Relaxed structures from a DFT study of 4H-SiC (P63mc) with Al on 0.781% of the Si sites (3.8×10²⁰ cm⁻³); periodic array of neutral dopants, site beside 4 C (hexagonal), at the undoped r2SCAN lattice

They can include metastable forms, forms that only their symmetry keeps from distorting, and reference structures, such as a clean host or a free molecule. Many lattices were held, and may come from another functional.

A doped cell (1 Al, 128 C and 127 Si atoms), relaxed in r2SCAN on the undoped crystal's lattice:
256
Lattice="12.3113 0 0 -6.1556 10.6619 0 0 0 20.1545" pbc="T T T"
Si 0.001 0 0.001
Si 3.079 0 0.001
Si 6.155 0 0.001
Si 9.233 0 0.001
Si -1.539 2.666 0
Si 1.54 2.666 0.001
Si 4.617 2.665 0
Si 7.694 2.666 0.001
Si -3.078 5.331 -0.001
Si 0 5.331 -0.001
Si 3.078 5.33 0.001
Si 6.156 5.33 0.001
Si -4.617 7.996 0
Si -1.539 7.997 -0.001
Si 1.539 7.996 0
Si 4.617 7.996 0.001
C 0 0 1.89
C 3.078 0 1.889
C 6.155 0 1.889
C 9.233 0 1.89
C -1.539 2.666 1.889
C 1.539 2.666 1.889
C 4.617 2.665 1.888
C 7.695 2.666 1.889
C -3.077 5.331 1.888
C 0 5.331 1.888
C 3.077 5.331 1.889
C 6.156 5.331 1.889
C -4.616 7.996 1.889
C -1.539 7.996 1.888
C 1.538 7.996 1.889
C 4.617 7.996 1.89
Si 0 1.777 2.52
Si 3.078 1.777 2.519
Si 6.156 1.777 2.519
Si 9.234 1.777 2.52
Si -1.539 4.443 2.519
Si 1.538 4.443 2.519
Si 4.617 4.442 2.519
Si 7.695 4.443 2.519
Si -3.078 7.108 2.519
Si 0 7.108 2.519
Si 3.078 7.108 2.52
Si 6.156 7.108 2.52
Si -4.617 9.773 2.52
Si -1.539 9.772 2.519
Si 1.539 9.773 2.52
Si 4.617 9.773 2.52
C 0 1.777 4.413
C 3.078 1.777 4.413
C 6.156 1.777 4.413
C 9.234 1.777 4.413
C -1.539 4.442 4.414
C 1.538 4.443 4.412
C 4.617 4.443 4.413
C 7.696 4.443 4.412
C -3.078 7.108 4.414
C 0 7.108 4.414
C 3.078 7.108 4.413
C 6.156 7.108 4.413
C -4.617 9.773 4.413
C -1.539 9.772 4.412
C 1.539 9.773 4.413
C 4.617 9.773 4.413
Si 0 0 5.039
Si 3.078 -0.001 5.036
Si 6.155 -0.001 5.036
Si 9.234 0 5.039
Si -1.539 2.665 5.039
Si 1.538 2.666 5.036
Si 4.617 2.665 5.036
Si 7.695 2.666 5.036
Si -3.078 5.331 5.038
Si 0 5.331 5.038
Si 3.077 5.331 5.036
Si 6.157 5.331 5.036
Si -4.617 7.996 5.039
Si -1.539 7.996 5.038
Si 1.539 7.996 5.039
Si 4.617 7.997 5.039
C 0 0 6.925
C 9.233 0 6.925
C -1.539 2.665 6.926
C 1.539 2.667 6.922
C 4.617 2.665 6.923
C 7.695 2.667 6.922
C -3.078 5.331 6.926
C 0 5.331 6.926
C 3.076 5.33 6.922
C 6.157 5.33 6.922
C -4.617 7.996 6.926
C -1.539 7.996 6.926
C 1.539 7.996 6.926
C 4.617 7.996 6.925
C -3.076 10.661 6.922
C -0.001 10.661 6.922
Si 1.542 0.89 7.553
Si 4.617 0.888 7.555
Si 7.692 0.89 7.553
Si 10.772 0.888 7.561
Si 0 3.554 7.558
Si 3.078 3.554 7.555
Si 6.156 3.554 7.555
Si 9.234 3.554 7.558
Si -1.539 6.219 7.558
Si 1.539 6.22 7.558
Si 4.617 6.216 7.553
Si 7.694 6.22 7.558
Si -3.078 8.885 7.558
Si 0 8.885 7.558
Si 3.078 8.885 7.561
Si 6.155 8.885 7.561
C 1.547 0.893 9.437
C 4.617 0.889 9.448
C 7.687 0.893 9.437
C 3.078 3.554 9.448
C 6.155 3.554 9.448
C 4.617 6.211 9.437
C 10.772 0.888 9.452
C 0 3.554 9.452
C 9.233 3.554 9.452
C -1.539 6.219 9.452
C 1.539 6.219 9.452
C 7.694 6.219 9.452
C -3.078 8.885 9.452
C 0 8.885 9.452
C 3.078 8.885 9.452
C 6.155 8.885 9.452
Si 0.009 0.005 10.085
Si 3.077 0.001 10.077
Si 6.156 0.001 10.077
Si 9.225 0.005 10.085
Si 1.54 2.664 10.077
Si 4.617 2.665 10.076
Si 7.694 2.664 10.077
Si 10.772 2.662 10.08
Si -3.078 5.331 10.078
Si 0 5.331 10.078
Si 3.079 5.331 10.077
Si 6.154 5.331 10.077
Si -1.539 7.997 10.078
Si 1.542 7.998 10.08
Si 4.617 7.986 10.085
Si 7.691 7.998 10.08
C 0.071 0.041 11.935
C 9.162 0.041 11.935
C 4.617 7.914 11.935
C 3.089 0 11.964
C 6.144 0 11.964
C -1.539 2.664 11.966
C 1.545 2.675 11.964
C 4.617 2.665 11.963
C 7.689 2.675 11.964
C -3.077 5.331 11.966
C 0 5.331 11.966
C 3.072 5.321 11.964
C 6.161 5.321 11.964
C -4.618 7.997 11.966
C -1.539 7.996 11.966
C 1.54 7.997 11.966
Si 0.008 1.77 12.593
Si 3.077 1.777 12.597
Si 6.156 1.777 12.597
Si 9.225 1.77 12.593
Si -1.539 4.44 12.597
Si 1.539 4.443 12.598
Si 4.617 4.443 12.597
Si 7.695 4.443 12.598
Si -3.08 7.109 12.597
Si 0.002 7.109 12.597
Si 3.088 7.104 12.593
Si 6.145 7.104 12.593
Si -4.619 9.784 12.593
Si -1.539 9.773 12.598
Si 1.541 9.784 12.593
Al 4.617 9.773 12.605
C 0.001 1.775 14.492
C 3.078 1.777 14.492
C 6.155 1.777 14.492
C 9.233 1.775 14.492
C -1.539 4.443 14.492
C 1.539 4.442 14.493
C 4.617 4.442 14.492
C 7.694 4.442 14.493
C -3.078 7.108 14.492
C 0 7.108 14.492
C 3.08 7.108 14.492
C 6.154 7.108 14.492
C -4.618 9.775 14.492
C -1.539 9.774 14.493
C 1.54 9.775 14.492
C 4.617 9.773 14.578
Si 3.075 -0.001 15.117
Si 6.158 -0.001 15.117
Si 1.537 2.663 15.117
Si 4.617 2.665 15.116
Si 7.696 2.663 15.117
Si 10.772 2.662 15.114
Si -3.078 5.331 15.116
Si 0 5.331 15.116
Si 3.079 5.334 15.117
Si 6.155 5.334 15.117
Si -1.539 7.997 15.116
Si 1.542 7.998 15.114
Si 4.617 8.008 15.129
Si 7.691 7.998 15.114
Si 3.088 10.656 15.129
Si 6.145 10.656 15.129
C 0.008 0.005 17.02
C 3.078 0.001 17.006
C 6.155 0.001 17.006
C 9.225 0.005 17.02
C -1.539 2.665 17.005
C 1.54 2.665 17.006
C 4.617 2.665 17.005
C 7.694 2.665 17.006
C -3.078 5.331 17.005
C 0 5.331 17.005
C 3.078 5.33 17.006
C 6.155 5.33 17.006
C -4.617 7.997 17.005
C -1.539 7.996 17.005
C 1.54 7.997 17.005
C 4.617 7.987 17.02
Si 1.541 0.89 17.643
Si 4.617 0.888 17.636
Si 7.693 0.89 17.643
Si 10.772 0.887 17.639
Si 0 3.553 17.635
Si 3.077 3.554 17.636
Si 6.156 3.554 17.636
Si 9.234 3.553 17.635
Si -1.539 6.219 17.635
Si 1.539 6.22 17.635
Si 4.617 6.217 17.643
Si 7.694 6.22 17.635
Si -3.079 8.885 17.635
Si 0.001 8.885 17.635
Si 3.079 8.885 17.639
Si 6.155 8.885 17.639
C 1.542 0.89 19.536
C 4.617 0.889 19.531
C 7.692 0.89 19.536
C 10.772 0.889 19.534
C 0 3.554 19.53
C 3.078 3.554 19.531
C 6.155 3.554 19.531
C 9.233 3.554 19.53
C -1.539 6.219 19.53
C 1.539 6.219 19.53
C 4.617 6.216 19.536
C 7.694 6.219 19.53
C -3.078 8.885 19.53
C 0 8.885 19.53
C 3.077 8.885 19.534
C 6.156 8.885 19.534

A doped cell (1 Al, 128 C and 127 Si atoms), relaxed in r2SCAN on the undoped crystal's lattice:
256
Lattice="12.3113 0 0 -6.1556 10.6619 0 0 0 20.1545" pbc="T T T"
Al 0 0 -0.002
Si 4.616 2.665 0
Si 7.696 2.665 0
Si -3.076 5.332 0.003
Si 0 5.328 0
Si 3.076 5.332 0.003
Si 6.156 5.332 0
Si -1.541 7.998 0
Si 1.541 7.998 0
Si 0 10.66 0.003
C 3.077 -0.001 1.889
C 9.235 -0.001 1.889
C -1.538 2.665 1.889
C 1.538 2.665 1.889
C 4.616 2.665 1.889
C 7.695 2.665 1.889
C -3.077 5.332 1.891
C 0 5.331 1.889
C 3.077 5.332 1.891
C 6.156 5.331 1.889
C -4.617 7.998 1.889
C -1.539 7.997 1.889
C 1.539 7.997 1.889
C 4.617 7.998 1.889
C 0 10.661 1.891
C 0 0 1.972
Si 0 1.765 2.531
Si 3.075 1.775 2.52
Si 6.156 1.777 2.52
Si 9.236 1.775 2.52
Si -1.538 4.439 2.521
Si 1.538 4.439 2.521
Si 4.616 4.443 2.52
Si 7.695 4.443 2.52
Si -3.08 7.11 2.521
Si 0 7.108 2.52
Si 3.08 7.11 2.521
Si 6.156 7.111 2.52
Si -4.627 9.779 2.531
Si -1.542 9.775 2.521
Si 1.542 9.775 2.521
Si 4.627 9.779 2.531
C 0 1.786 4.429
C 3.077 1.777 4.417
C 6.156 1.777 4.415
C 9.234 1.777 4.417
C -1.539 4.443 4.416
C 1.539 4.443 4.416
C 4.617 4.442 4.415
C 7.694 4.442 4.415
C -3.077 7.107 4.416
C 0 7.108 4.415
C 3.077 7.107 4.416
C 6.156 7.109 4.417
C -4.609 9.769 4.429
C -1.538 9.773 4.416
C 1.538 9.773 4.416
C 4.609 9.769 4.429
Si 0 0 5.037
Si 6.156 0 5.039
Si -1.538 2.667 5.044
Si 1.538 2.667 5.044
Si 4.616 2.665 5.038
Si 7.695 2.665 5.038
Si -3.078 5.331 5.039
Si 0 5.331 5.039
Si 3.078 5.331 5.039
Si 6.156 5.332 5.038
Si -4.615 7.997 5.044
Si -1.539 7.997 5.039
Si 1.539 7.997 5.039
Si 4.615 7.997 5.044
Si -3.077 10.661 5.044
Si 3.077 10.661 5.044
C 0 0 6.929
C 3.079 0.001 6.932
C 6.156 0.001 6.928
C 9.232 0.001 6.932
C -1.541 2.666 6.932
C 1.541 2.666 6.932
C 4.617 2.666 6.928
C 7.694 2.666 6.928
C -3.078 5.331 6.928
C 0 5.331 6.927
C 3.078 5.331 6.928
C 6.156 5.331 6.928
C -4.617 7.994 6.932
C -1.539 7.996 6.927
C 1.539 7.996 6.927
C 4.617 7.994 6.932
Si 1.539 0.888 7.56
Si 4.617 0.889 7.559
Si 7.694 0.889 7.559
Si 10.773 0.888 7.56
Si 0 3.554 7.559
Si 3.079 3.554 7.559
Si 6.156 3.554 7.558
Si 9.233 3.554 7.559
Si -1.539 6.219 7.557
Si 1.539 6.219 7.557
Si 4.617 6.219 7.559
Si 7.694 6.219 7.559
Si -3.078 8.885 7.559
Si 0 8.885 7.557
Si 3.078 8.885 7.559
Si 6.156 8.885 7.56
C 1.539 0.889 9.454
C 4.617 0.889 9.454
C 7.694 0.889 9.454
C 10.772 0.889 9.454
C 0 3.554 9.453
C 3.078 3.554 9.454
C 6.156 3.554 9.452
C 9.233 3.554 9.454
C -1.539 6.219 9.452
C 1.539 6.219 9.452
C 4.617 6.219 9.454
C 7.694 6.219 9.454
C -3.078 8.885 9.453
C 0 8.885 9.452
C 3.078 8.885 9.453
C 6.156 8.885 9.454
Si 0 0 10.077
Si 3.078 0 10.077
Si 6.156 0 10.076
Si 9.233 0 10.077
Si -1.539 2.666 10.077
Si 1.539 2.666 10.077
Si 4.617 2.666 10.077
Si 7.694 2.666 10.077
Si -3.078 5.331 10.076
Si 0 5.331 10.075
Si 3.078 5.331 10.076
Si 6.156 5.33 10.077
Si -4.617 7.996 10.077
Si -1.539 7.996 10.075
Si 1.539 7.996 10.075
Si 4.617 7.996 10.077
C 0 0 11.965
C 3.078 0 11.965
C 6.156 0 11.964
C 9.234 0 11.965
C -1.539 2.665 11.965
C 1.539 2.665 11.965
C 4.617 2.666 11.965
C 7.694 2.666 11.965
C -3.078 5.331 11.964
C 0 5.331 11.963
C 3.078 5.331 11.964
C 6.156 5.331 11.965
C -4.617 7.996 11.965
C -1.539 7.996 11.963
C 1.539 7.996 11.963
C 4.617 7.996 11.965
Si 0 1.777 12.597
Si 3.078 1.777 12.596
Si 6.156 1.777 12.596
Si 9.233 1.777 12.596
Si -1.539 4.443 12.594
Si 1.539 4.443 12.594
Si 4.617 4.442 12.596
Si 7.695 4.442 12.596
Si -3.077 7.108 12.594
Si 0 7.108 12.595
Si 3.077 7.108 12.594
Si 6.156 7.108 12.596
Si -4.617 9.774 12.597
Si -1.538 9.773 12.594
Si 1.538 9.773 12.594
Si 4.617 9.774 12.597
C 0 1.776 14.49
C 3.078 1.777 14.489
C 6.156 1.777 14.49
C 9.233 1.777 14.489
C -1.539 4.444 14.487
C 1.539 4.444 14.487
C 4.617 4.442 14.49
C 7.694 4.442 14.49
C -3.077 7.107 14.487
C 0 7.108 14.489
C 3.077 7.107 14.487
C 6.156 7.107 14.489
C -4.617 9.774 14.49
C -1.538 9.773 14.487
C 1.538 9.773 14.487
C 4.617 9.774 14.49
Si 0 0 15.124
Si 3.079 -0.001 15.113
Si 6.156 0 15.114
Si 9.233 -0.001 15.113
Si -1.538 2.667 15.113
Si 1.538 2.667 15.113
Si 4.616 2.665 15.116
Si 7.695 2.665 15.116
Si -3.077 5.331 15.114
Si 0 5.331 15.114
Si 3.077 5.331 15.114
Si 6.156 5.332 15.116
Si -4.615 7.996 15.113
Si -1.539 7.996 15.114
Si 1.539 7.996 15.114
Si 4.615 7.996 15.113
C 0 0 17.011
C 6.156 -0.001 17.001
C -1.539 2.67 16.994
C 1.539 2.67 16.994
C 4.616 2.665 17.004
C 7.695 2.665 17.004
C -3.077 5.331 17.001
C 0 5.332 17.002
C 3.077 5.331 17.001
C 6.156 5.331 17.004
C -4.612 7.994 16.994
C -1.538 7.996 17.002
C 1.538 7.996 17.002
C 4.612 7.994 16.994
C -3.074 10.659 16.994
C 3.074 10.659 16.994
Si 1.55 0.895 17.644
Si 4.617 0.887 17.637
Si 7.694 0.887 17.637
Si 10.761 0.895 17.644
Si 0 3.553 17.635
Si 3.077 3.555 17.637
Si 6.156 3.554 17.636
Si 9.235 3.555 17.637
Si -1.539 6.219 17.635
Si 1.539 6.219 17.635
Si 4.615 6.22 17.637
Si 7.696 6.22 17.637
Si -3.079 8.886 17.635
Si 0 8.885 17.635
Si 3.079 8.886 17.635
Si 6.156 8.872 17.644
C 1.614 0.932 19.497
C 4.629 0.887 19.53
C 7.683 0.887 19.53
C 10.697 0.932 19.497
C 0 3.553 19.528
C 3.082 3.565 19.53
C 6.156 3.554 19.529
C 9.229 3.565 19.53
C -1.538 6.22 19.529
C 1.538 6.22 19.529
C 4.609 6.21 19.53
C 7.702 6.21 19.53
C 6.156 8.798 19.497
C -3.078 8.885 19.528
C 0 8.884 19.529
C 3.078 8.885 19.528
Si 3.076 0.009 20.15
Si 9.235 0.009 20.15
Si 1.546 2.66 20.15
Si 10.766 2.66 20.15
Si 4.625 7.993 20.15
Si 7.686 7.993 20.15
